Relaxed point defects in NaGaSe2 (I4/mcm)

Each is one defect in a periodic cell, named by the atoms that it adds and removes. Nearby atoms may have rearranged, and its site needn't be the most stable one. Unless it was free, the lattice is the bulk crystal's, which may come from another functional.

One Na vacancy (Ga32Na31Se64, charge -1), relaxed in r2SCAN+rVV10:
127
Lattice="0 15.0853 0 -15.0853 0 0 -7.5427 7.5427 12.7142" pbc="T T T"
Se -12.552 1.343 0.004
Se -1.34 2.526 0.001
Se -13.79 5.088 0
Se -2.481 6.248 -0.001
Se -12.6 8.835 0
Se -13.738 12.554 0.008
Se -6.243 12.602 0.001
Se -2.527 13.741 0.005
Ga -15.083 3.772 1.589
Na -11.301 3.785 1.59
Ga -7.54 3.779 1.586
Na -3.78 3.781 1.583
Na -15.085 7.54 1.591
Ga -11.301 7.541 1.591
Na -7.54 7.539 1.588
Ga -3.779 7.541 1.592
Ga -15.084 11.309 1.589
Na -11.301 11.301 1.592
Ga -7.54 11.3 1.587
Na -3.784 11.303 1.589
Ga -11.307 15.084 1.589
Na -7.539 15.082 1.589
Ga -3.772 15.084 1.59
Se -13.739 2.527 3.173
Se -6.247 2.482 3.179
Se -16.376 5.084 3.181
Se -8.834 5.074 3.185
Se -12.603 6.244 3.175
Se -5.079 6.24 3.182
Se -10.003 8.838 3.19
Se -2.479 8.838 3.184
Se -13.793 9.993 3.181
Se -6.245 10.004 3.184
Se -16.427 12.552 3.175
Se -8.833 12.599 3.178
Se -12.553 13.74 3.17
Se -5.087 13.791 3.179
Se -9.994 16.377 3.184
Se -2.526 16.427 3.176
Na -15.079 15.08 3.937
Ga -15.059 3.789 4.763
Na -11.302 3.769 4.767
Ga -7.532 3.777 4.778
Na -3.772 3.774 4.766
Na -15.084 7.539 4.77
Ga -11.306 7.533 4.775
Ga -3.778 7.543 4.774
Ga -15.105 11.292 4.762
Na -11.31 11.304 4.768
Ga -7.542 11.306 4.776
Na -3.777 11.313 4.765
Ga -11.292 15.061 4.763
Na -7.538 15.08 4.771
Ga -3.787 15.105 4.763
Na -7.538 7.536 4.869
Se -13.781 12.583 6.339
Se -17.579 13.782 6.337
Se -12.586 16.383 6.338
Se -16.383 17.577 6.329
Se -8.842 17.553 6.349
Se -13.782 5.082 6.375
Se -6.241 5.072 6.38
Se -17.557 6.237 6.353
Se -10.009 6.243 6.374
Se -12.61 8.841 6.353
Se -5.074 8.834 6.374
Se -16.386 9.996 6.365
Se -8.836 10.008 6.369
Se -6.237 12.608 6.359
Se -9.997 13.781 6.371
Se -5.083 16.386 6.37
Na -15.071 15.071 7.64
Na -15.085 7.541 7.944
Ga -15.074 11.304 7.938
Na -11.311 11.309 7.95
Ga -18.856 15.076 7.938
Ga -11.304 15.095 7.94
Na -7.539 15.082 7.945
Na -18.851 18.854 7.95
Ga -15.096 18.855 7.938
Na -11.31 18.853 7.948
Ga -18.848 7.532 7.954
Ga -11.313 7.552 7.955
Na -18.856 11.312 7.951
Ga -7.532 11.312 7.954
Ga -7.552 18.847 7.953
Na -7.538 7.531 8.249
Se -12.626 6.238 9.517
Se -17.54 8.842 9.528
Se -13.781 10.013 9.54
Se -16.378 12.616 9.518
Se -8.841 12.625 9.523
Se -20.151 13.781 9.534
Se -12.614 13.785 9.514
Se -17.551 16.38 9.523
Se -10.009 16.386 9.543
Se -6.239 17.54 9.524
Se -13.786 17.552 9.518
Se -16.384 20.152 9.54
Se -20.127 6.24 9.554
Se -10.035 8.841 9.563
Se -6.239 10.034 9.555
Se -8.841 20.128 9.556
Na -15.084 15.086 11.017
Na -15.082 7.54 11.12
Ga -11.333 7.516 11.129
Ga -18.835 7.56 11.132
Na -18.853 11.318 11.128
Ga -15.087 11.321 11.118
Na -11.317 11.311 11.125
Ga -7.559 11.331 11.129
Ga -18.847 15.087 11.117
Ga -11.319 15.078 11.115
Na -7.538 15.083 11.121
Ga -15.078 18.847 11.118
Na -11.309 18.845 11.126
Ga -7.518 18.836 11.131
Na -18.847 18.851 11.128
Na -7.536 7.538 11.954
Se -12.628 8.833 12.711
Se -16.381 10.022 12.71
Se -13.784 12.623 12.709
Se -17.546 13.787 12.708
Se -12.617 16.378 12.707
Se -16.382 17.545 12.704
Se -8.835 17.537 12.71
Se -17.534 21.333 12.712
